Relaxed structures from a DFT study of interstitial Mo at the Frank partial of interstitial type in Si (Fd-3m)

They can include metastable forms and reference structures, such as a clean host or a free molecule. Learned potentials proposed many of the starting structures, and made any amorphous part.

The defect in the dipole's cell (MoSi624, charge -1, net moment 1 μB), relaxed in r2SCAN:
625
Lattice="20.0514 -20.3168 -0.0005 20.2121 20.3168 -0.0013 0 0 15.3992" pbc="T T T"
Si 25.353 -12.396 0.02
Si 18.639 -9.759 0.018
Si 14.107 -9.154 0.004
Si 20.889 -9.015 0.038
Si 14.132 -6.762 0.042
Si 25.561 6.781 0.045
Si 18.804 9.021 0.037
Si 25.589 9.174 0.001
Si 21.054 9.767 0.015
Si 14.337 12.4 0.02
Si 25.369 -10.053 0.057
Si 27.655 -9.526 0.1
Si 27.653 -7.146 0.115
Si 20.916 -6.665 0.076
Si 29.918 -6.568 0.129
Si 23.195 -5.984 0.095
Si 16.366 -5.893 0.066
Si 23.242 -3.612 0.133
Si 16.385 -3.514 0.116
Si 25.529 -2.93 0.138
Si 11.805 -2.805 0.12
Si 18.662 -2.737 0.126
Si 21.045 2.75 0.126
Si 27.929 2.853 0.126
Si 23.328 3.519 0.115
Si 16.456 3.606 0.137
Si 23.332 5.901 0.063
Si 16.499 5.982 0.097
Si 9.776 6.56 0.13
Si 18.778 6.669 0.076
Si 12.041 7.143 0.117
Si 12.039 9.524 0.1
Si 14.323 10.057 0.057
Si 29.934 -4.173 0.175
Si 25.554 -0.54 0.233
Si 18.705 -0.366 0.195
Si 20.975 0.382 0.203
Si 14.169 2.897 0.166
Si 9.757 4.164 0.176
Si 14.179 0.478 0.279
Si 11.919 -0.292 0.424
Si 27.832 0.256 0.428
Si 8.301 -1.339 1.473
Si 31.388 1.36 1.496
Si 6.013 -1.137 1.599
Si 33.674 1.155 1.618
Si 35.836 -1.942 1.745
Si 33.727 -1.108 1.669
Si 5.952 1.124 1.656
Si 3.841 1.954 1.741
Si 37.811 1.981 1.74
Si 22.086 18.348 1.734
Si 19.745 -19.147 1.755
Si 17.552 -15.993 1.84
Si 6.396 -4.769 1.841
Si 8.513 -3.634 1.841
Si 31.164 3.656 1.835
Si 33.287 4.789 1.84
Si 22.136 16.006 1.835
Si 19.938 19.158 1.753
Si 24.114 -16.063 1.87
Si 19.748 -15.203 1.857
Si 26.439 -13.254 1.944
Si 13.064 -13.2 1.87
Si 19.745 -12.872 1.899
Si 15.249 -12.225 1.89
Si 21.982 -12.146 1.92
Si 15.262 -9.866 1.926
Si 10.803 -9.566 1.892
Si 17.492 -9.015 1.947
Si 10.863 -7.191 1.888
Si 33.328 -4.731 1.897
Si 35.624 -4.244 1.87
Si 6.359 4.738 1.898
Si 28.833 7.214 1.886
Si 22.203 9.027 1.943
Si 28.892 9.589 1.89
Si 24.432 9.885 1.923
Si 17.71 12.155 1.918
Si 24.442 12.243 1.886
Si 19.946 12.882 1.896
Si 26.626 13.221 1.867
Si 13.251 13.26 1.944
Si 19.941 15.214 1.854
Si 28.739 -10.444 2.028
Si 22.005 -9.811 1.96
Si 24.282 -9.186 1.984
Si 31.001 -7.498 2.039
Si 24.306 -6.824 2.018
Si 17.515 -6.652 1.987
Si 26.587 -6.208 2.042
Si 12.977 -6.02 1.971
Si 19.779 -5.881 2.004
Si 12.974 -3.587 2.034
Si 19.817 -3.517 2.045
Si 15.231 -2.729 2.049
Si 24.483 2.743 2.038
Si 19.888 3.531 2.045
Si 26.73 3.609 2.023
Si 19.919 5.894 2.005
Si 26.722 6.04 1.97
Si 13.11 6.208 2.045
Si 22.182 6.664 1.983
Si 15.39 6.828 2.019
Si 8.692 7.495 2.04
Si 15.413 9.191 1.984
Si 17.689 9.819 1.959
Si 10.955 10.441 2.03
Si 26.623 -3.801 2.069
Si 28.9 -3.151 2.123
Si 22.106 -2.791 2.059
Si 22.153 -0.413 2.108
Si 17.569 0.425 2.124
Si 24.431 0.35 2.127
Si 17.6 2.801 2.065
Si 10.793 3.156 2.135
Si 13.072 3.801 2.081
Si 15.306 -0.336 2.178
Si 28.824 -0.711 2.444
Si 10.88 0.719 2.425
Si 8.828 -0.068 3.335
Si 30.865 0.085 3.36
Si 5.035 -1.929 3.547
Si 32.535 -1.583 3.593
Si 2.879 -1.161 3.65
Si 7.153 1.595 3.576
Si 34.652 1.945 3.562
Si 20.756 -18.344 3.686
Si 36.838 -1.141 3.669
Si 2.842 1.153 3.667
Si 36.805 1.173 3.655
Si 18.924 18.355 3.683
Si 20.825 -16.001 3.777
Si 23.043 -15.264 3.798
Si 16.452 -15.225 3.769
Si 23.073 -12.951 3.842
Si 16.417 -12.902 3.81
Si 18.633 -12.098 3.827
Si 11.948 -10.225 3.818
Si 9.714 -6.537 3.803
Si 5.19 -4.218 3.756
Si 9.738 -4.149 3.789
Si 32.246 -3.871 3.819
Si 7.444 3.88 3.819
Si 29.95 4.17 3.79
Si 34.493 4.235 3.757
Si 29.979 6.559 3.803
Si 32.107 7.728 3.798
Si 27.745 10.246 3.816
Si 21.058 12.11 3.825
Si 27.798 12.609 3.795
Si 23.273 12.917 3.807
Si 16.618 12.959 3.841
Si 23.233 15.24 3.766
Si 16.645 15.273 3.797
Si 18.862 16.011 3.775
Si 25.354 -12.395 3.87
Si 25.37 -10.052 3.906
Si 18.641 -9.757 3.868
Si 27.656 -9.524 3.95
Si 14.105 -9.155 3.854
Si 20.891 -9.011 3.888
Si 14.132 -6.763 3.892
Si 20.919 -6.66 3.926
Si 23.199 -5.973 3.945
Si 16.366 -5.893 3.916
Si 23.334 5.904 3.909
Si 16.498 5.982 3.947
Si 18.777 6.67 3.926
Si 25.564 6.783 3.888
Si 18.804 9.021 3.887
Si 25.588 9.175 3.851
Si 12.04 9.521 3.95
Si 21.054 9.768 3.865
Si 14.324 10.056 3.907
Si 14.338 12.4 3.869
Si 27.653 -7.142 3.964
Si 29.917 -6.558 3.976
Si 29.934 -4.159 4.017
Si 23.245 -3.597 3.983
Si 16.386 -3.513 3.966
Si 25.53 -2.888 4.003
Si 11.805 -2.806 3.97
Si 18.663 -2.736 3.973
Si 18.722 -0.365 4.033
Si 21.001 0.375 4.027
Si 21.043 2.747 3.971
Si 27.883 2.832 3.968
Si 14.168 2.897 4.016
Si 23.321 3.522 3.956
Si 16.455 3.606 3.987
Si 9.758 4.163 4.025
Si 9.777 6.56 3.98
Si 12.042 7.141 3.967
Si 25.52 -0.465 4.107
Si 14.176 0.477 4.13
Si 11.918 -0.292 4.275
Si 27.771 0.318 4.271
Si 8.301 -1.339 5.323
Si 31.39 1.358 5.341
Si 6.013 -1.137 5.449
Si 33.732 -1.111 5.524
Si 5.953 1.124 5.506
Si 33.675 1.151 5.466
Si 19.741 -19.147 5.607
Si 35.841 -1.944 5.597
Si 3.842 1.954 5.592
Si 37.805 1.981 5.593
Si 22.083 18.348 5.585
Si 19.935 19.158 5.606
Si 24.114 -16.063 5.72
Si 17.548 -15.993 5.689
Si 19.745 -15.204 5.706
Si 13.065 -13.201 5.72
Si 19.744 -12.872 5.748
Si 15.249 -12.226 5.739
Si 10.802 -9.566 5.742
Si 10.864 -7.191 5.737
Si 6.396 -4.77 5.69
Si 33.331 -4.732 5.746
Si 35.626 -4.245 5.72
Si 8.513 -3.635 5.691
Si 31.175 3.655 5.693
Si 6.36 4.738 5.748
Si 33.292 4.788 5.693
Si 28.828 7.213 5.737
Si 28.891 9.588 5.74
Si 24.442 12.244 5.736
Si 19.945 12.883 5.746
Si 26.627 13.219 5.716
Si 19.939 15.214 5.704
Si 22.135 16.006 5.685
Si 26.44 -13.254 5.793
Si 21.981 -12.146 5.769
Si 15.261 -9.867 5.776
Si 22.005 -9.81 5.809
Si 24.281 -9.185 5.833
Si 17.492 -9.016 5.796
Si 17.515 -6.653 5.837
Si 12.977 -6.02 5.82
Si 26.715 6.042 5.818
Si 22.183 6.664 5.831
Si 22.203 9.027 5.792
Si 15.413 9.191 5.834
Si 17.689 9.819 5.809
Si 24.431 9.885 5.772
Si 17.709 12.155 5.769
Si 13.253 13.259 5.794
Si 28.74 -10.444 5.877
Si 31.002 -7.499 5.883
Si 24.305 -6.821 5.867
Si 26.586 -6.203 5.89
Si 19.777 -5.882 5.854
Si 26.621 -3.795 5.922
Si 12.974 -3.587 5.884
Si 19.813 -3.519 5.895
Si 22.101 -2.79 5.911
Si 15.232 -2.729 5.898
Si 24.466 2.742 5.892
Si 17.601 2.8 5.913
Si 19.888 3.529 5.892
Si 26.717 3.61 5.884
Si 13.073 3.801 5.931
Si 19.921 5.892 5.852
Si 13.11 6.207 5.895
Si 15.39 6.828 5.869
Si 8.693 7.494 5.889
Si 10.955 10.44 5.876
Si 28.899 -3.15 5.977
Si 22.123 -0.414 5.966
Si 15.312 -0.336 6.023
Si 24.384 0.347 6.008
Si 17.579 0.424 5.967
Si 10.793 3.156 5.985
Si 28.813 -0.707 6.26
Si 10.88 0.719 6.275
Si 8.828 -0.068 7.185
Si 30.853 0.084 7.199
Si 5.035 -1.929 7.396
Si 32.525 -1.583 7.441
Si 7.154 1.595 7.426
Si 34.64 1.943 7.417
Si 20.755 -18.344 7.535
Si 2.879 -1.161 7.5
Si 36.832 -1.142 7.526
Si 2.842 1.153 7.516
Si 36.796 1.173 7.508
Si 18.92 18.355 7.537
Si 20.824 -16.001 7.626
Si 23.042 -15.264 7.647
Si 16.453 -15.225 7.621
Si 5.19 -4.218 7.605
Si 9.739 -4.15 7.638
Si 29.951 4.171 7.641
Si 34.494 4.235 7.61
Si 32.106 7.728 7.647
Si 27.798 12.609 7.645
Si 23.232 15.241 7.615
Si 16.643 15.274 7.649
Si 18.861 16.011 7.626
Si 23.073 -12.951 7.691
Si 16.417 -12.902 7.661
Si 25.353 -12.395 7.719
Si 18.632 -12.098 7.677
Si 11.948 -10.225 7.667
Si 18.64 -9.757 7.718
Si 14.105 -9.155 7.703
Si 20.89 -9.011 7.737
Si 14.132 -6.763 7.742
Si 9.714 -6.537 7.652
Si 32.249 -3.874 7.668
Si 7.444 3.88 7.669
Si 29.978 6.559 7.652
Si 25.56 6.784 7.738
Si 18.804 9.021 7.737
Si 25.587 9.175 7.7
Si 21.053 9.768 7.714
Si 27.744 10.246 7.665
Si 21.058 12.11 7.674
Si 14.338 12.401 7.72
Si 23.272 12.919 7.656
Si 16.617 12.959 7.692
Si 25.369 -10.052 7.755
Si 27.655 -9.524 7.798
Si 27.652 -7.143 7.811
Si 20.918 -6.66 7.776
Si 29.918 -6.569 7.821
Si 23.198 -5.974 7.795
Si 16.366 -5.893 7.765
Si 23.242 -3.598 7.834
Si 16.385 -3.514 7.816
Si 11.805 -2.806 7.819
Si 18.662 -2.737 7.824
Si 21.037 2.748 7.823
Si 27.88 2.835 7.823
Si 23.311 3.527 7.807
Si 16.458 3.606 7.837
Si 23.33 5.907 7.761
Si 16.499 5.982 7.797
Si 9.777 6.559 7.829
Si 18.778 6.669 7.775
Si 12.041 7.142 7.816
Si 12.039 9.523 7.799
Si 14.324 10.057 7.757
Si 29.939 -4.176 7.856
Si 25.528 -2.89 7.858
Si 18.712 -0.365 7.887
Si 20.984 0.376 7.885
Si 14.171 2.897 7.865
Si 9.758 4.163 7.875
Si 25.505 -0.468 7.968
Si 14.181 0.478 7.977
Si 11.921 -0.292 8.123
Si 27.754 0.319 8.088
Si 8.302 -1.339 9.172
Si 31.362 1.354 9.2
Si 6.014 -1.137 9.298
Si 33.652 1.152 9.318
Si 33.71 -1.11 9.38
Si 5.953 1.124 9.356
Si 3.843 1.954 9.441
Si 37.805 1.981 9.442
Si 22.084 18.348 9.435
Si 19.74 -19.147 9.456
Si 17.552 -15.993 9.538
Si 6.396 -4.769 9.539
Si 8.514 -3.634 9.54
Si 35.824 -1.941 9.451
Si 31.169 3.655 9.548
Si 33.289 4.791 9.543
Si 22.135 16.005 9.535
Si 19.936 19.158 9.456
Si 24.114 -16.063 9.569
Si 19.748 -15.203 9.555
Si 26.439 -13.254 9.643
Si 13.064 -13.2 9.569
Si 19.745 -12.872 9.598
Si 15.249 -12.225 9.589
Si 21.982 -12.146 9.619
Si 15.261 -9.866 9.625
Si 10.802 -9.566 9.591
Si 17.492 -9.015 9.646
Si 10.864 -7.19 9.586
Si 33.327 -4.731 9.6
Si 35.622 -4.244 9.571
Si 6.359 4.737 9.597
Si 28.83 7.212 9.586
Si 22.202 9.029 9.643
Si 28.892 9.588 9.589
Si 24.43 9.889 9.62
Si 17.709 12.155 9.619
Si 24.441 12.246 9.584
Si 19.945 12.882 9.596
Si 26.626 13.222 9.564
Si 13.251 13.26 9.644
Si 19.939 15.214 9.554
Si 28.739 -10.445 9.725
Si 22.005 -9.81 9.659
Si 24.281 -9.186 9.682
Si 31.001 -7.498 9.735
Si 24.305 -6.822 9.717
Si 17.515 -6.653 9.686
Si 26.587 -6.208 9.739
Si 12.977 -6.019 9.67
Si 19.777 -5.882 9.704
Si 12.974 -3.586 9.734
Si 19.814 -3.518 9.745
Si 15.232 -2.729 9.748
Si 24.466 2.741 9.733
Si 19.891 3.53 9.747
Si 26.709 3.611 9.742
Si 19.92 5.894 9.703
Si 26.715 6.043 9.665
Si 13.11 6.208 9.745
Si 22.181 6.667 9.683
Si 15.391 6.828 9.719
Si 8.693 7.493 9.738
Si 15.413 9.191 9.684
Si 17.689 9.819 9.659
Si 10.955 10.441 9.727
Si 26.622 -3.8 9.773
Si 28.91 -3.19 9.818
Si 22.101 -2.789 9.762
Si 22.127 -0.412 9.815
Si 17.574 0.425 9.82
Si 17.602 2.801 9.766
Si 10.794 3.156 9.835
Si 13.073 3.801 9.781
Si 15.309 -0.335 9.876
Si 24.388 0.351 9.874
Si 28.832 -0.747 10.026
Si 10.881 0.719 10.124
Si 8.829 -0.069 11.034
Si 30.827 0.097 11.079
Si 5.037 -1.929 11.246
Si 32.504 -1.579 11.302
Si 2.881 -1.161 11.349
Si 7.155 1.595 11.275
Si 34.636 1.942 11.262
Si 20.756 -18.344 11.383
Si 36.83 -1.142 11.373
Si 2.843 1.153 11.365
Si 36.793 1.172 11.354
Si 18.919 18.355 11.385
Si 20.824 -16.002 11.476
Si 23.042 -15.265 11.497
Si 16.457 -15.225 11.468
Si 23.072 -12.952 11.541
Si 16.418 -12.902 11.509
Si 18.633 -12.099 11.526
Si 11.947 -10.224 11.517
Si 9.715 -6.535 11.501
Si 5.191 -4.219 11.455
Si 9.739 -4.148 11.488
Si 32.242 -3.872 11.523
Si 7.444 3.88 11.519
Si 29.955 4.171 11.505
Si 34.5 4.235 11.455
Si 29.976 6.56 11.505
Si 32.106 7.728 11.497
Si 25.588 9.183 11.547
Si 27.746 10.251 11.513
Si 21.059 12.109 11.525
Si 27.798 12.613 11.493
Si 23.273 12.917 11.507
Si 16.617 12.959 11.541
Si 23.233 15.239 11.466
Si 16.644 15.274 11.498
Si 18.861 16.011 11.475
Si 25.353 -12.397 11.568
Si 25.369 -10.054 11.605
Si 18.64 -9.757 11.567
Si 27.655 -9.529 11.646
Si 14.106 -9.156 11.553
Si 20.89 -9.012 11.587
Si 14.132 -6.763 11.591
Si 20.918 -6.661 11.625
Si 23.197 -5.976 11.645
Si 16.366 -5.894 11.615
Si 27.907 2.813 11.642
Si 23.333 5.906 11.609
Si 16.499 5.982 11.647
Si 18.778 6.67 11.626
Si 25.557 6.793 11.579
Si 18.804 9.021 11.587
Si 12.039 9.523 11.649
Si 21.054 9.768 11.566
Si 14.323 10.057 11.607
Si 14.337 12.401 11.57
Si 27.654 -7.151 11.658
Si 29.917 -6.566 11.675
Si 29.932 -4.172 11.728
Si 23.245 -3.6 11.682
Si 16.384 -3.514 11.666
Si 25.532 -2.903 11.715
Si 11.805 -2.805 11.669
Si 18.662 -2.737 11.674
Si 18.713 -0.366 11.738
Si 20.987 0.38 11.731
Si 21.05 2.75 11.676
Si 14.17 2.898 11.716
Si 23.333 3.524 11.651
Si 16.457 3.606 11.687
Si 9.758 4.164 11.725
Si 9.777 6.56 11.679
Si 12.041 7.142 11.666
Si 25.484 -0.499 11.82
Si 14.179 0.478 11.828
Si 27.865 0.241 11.853
Si 11.92 -0.292 11.974
Si 8.302 -1.339 13.022
Si 6.014 -1.137 13.148
Si 31.379 1.363 13.065
Si 33.713 -1.108 13.229
Si 5.954 1.124 13.205
Si 33.666 1.154 13.173
Si 19.741 -19.147 13.303
Si 35.825 -1.942 13.298
Si 3.843 1.954 13.29
Si 37.805 1.981 13.287
Si 22.085 18.348 13.283
Si 19.937 19.158 13.303
Si 24.114 -16.063 13.419
Si 17.55 -15.993 13.389
Si 19.747 -15.204 13.406
Si 13.069 -13.196 13.418
Si 19.744 -12.873 13.448
Si 15.253 -12.223 13.439
Si 10.806 -9.557 13.441
Si 10.865 -7.185 13.436
Si 6.396 -4.77 13.39
Si 33.329 -4.731 13.449
Si 35.624 -4.244 13.421
Si 8.514 -3.634 13.39
Si 31.197 3.662 13.392
Si 6.359 4.738 13.447
Si 33.307 4.795 13.39
Si 28.835 7.236 13.435
Si 28.895 9.605 13.439
Si 24.443 12.243 13.436
Si 19.945 12.882 13.446
Si 26.627 13.22 13.415
Si 19.94 15.214 13.404
Si 22.135 16.006 13.385
Si 26.439 -13.254 13.493
Si 21.98 -12.148 13.468
Si 15.263 -9.865 13.475
Si 22.003 -9.813 13.509
Si 24.279 -9.191 13.532
Si 17.494 -9.014 13.496
Si 17.515 -6.652 13.536
Si 12.979 -6.017 13.52
Si 26.718 6.077 13.509
Si 22.185 6.662 13.533
Si 22.204 9.026 13.493
Si 15.412 9.192 13.533
Si 17.689 9.819 13.509
Si 24.432 9.885 13.472
Si 17.709 12.155 13.468
Si 13.251 13.259 13.495
Si 28.739 -10.444 13.577
Si 31 -7.498 13.586
Si 24.302 -6.829 13.566
Si 26.586 -6.226 13.585
Si 19.779 -5.881 13.554
Si 26.62 -3.829 13.617
Si 12.975 -3.585 13.584
Si 19.815 -3.516 13.595
Si 22.107 -2.793 13.613
Si 15.232 -2.728 13.598
Si 17.603 2.801 13.614
Si 24.481 2.766 13.589
Si 19.893 3.53 13.595
Si 26.736 3.666 13.578
Si 13.072 3.802 13.631
Si 19.922 5.893 13.553
Si 13.109 6.208 13.595
Si 15.39 6.828 13.569
Si 8.693 7.494 13.589
Si 10.955 10.441 13.577
Si 28.886 -3.175 13.691
Si 22.095 -0.409 13.683
Si 15.31 -0.335 13.725
Si 24.35 0.322 13.695
Si 17.575 0.426 13.671
Mo 26.75 1.095 13.736
Si 10.793 3.156 13.685
Si 28.842 -0.762 13.937
Si 10.88 0.72 13.974
Si 8.828 -0.068 14.885
Si 30.83 0.093 14.922
Si 5.037 -1.929 15.095
Si 32.51 -1.579 15.15
Si 7.153 1.595 15.125
Si 34.651 1.945 15.114
Si 20.756 -18.344 15.232
Si 2.881 -1.161 15.198
Si 36.837 -1.142 15.218
Si 2.842 1.153 15.214
Si 36.804 1.173 15.205
Si 18.924 18.354 15.232
Si 20.824 -16.002 15.326
Si 23.042 -15.265 15.347
Si 16.456 -15.225 15.321
Si 5.191 -4.219 15.305
Si 9.738 -4.148 15.339
Si 29.958 4.186 15.316
Si 34.499 4.235 15.31
Si 29.983 6.571 15.347
Si 32.111 7.733 15.345
Si 27.797 12.612 15.346
Si 23.233 15.24 15.315
Si 16.645 15.274 15.348
Si 18.862 16.011 15.325
Si 23.072 -12.951 15.391
Si 16.418 -12.902 15.36
Si 18.632 -12.099 15.377
Si 11.949 -10.221 15.366
Si 9.714 -6.536 15.352
Si 32.244 -3.871 15.369
Si 7.444 3.88 15.369
Si 27.745 10.249 15.366
Si 21.059 12.109 15.374
Si 23.273 12.917 15.356
Si 16.617 12.959 15.391
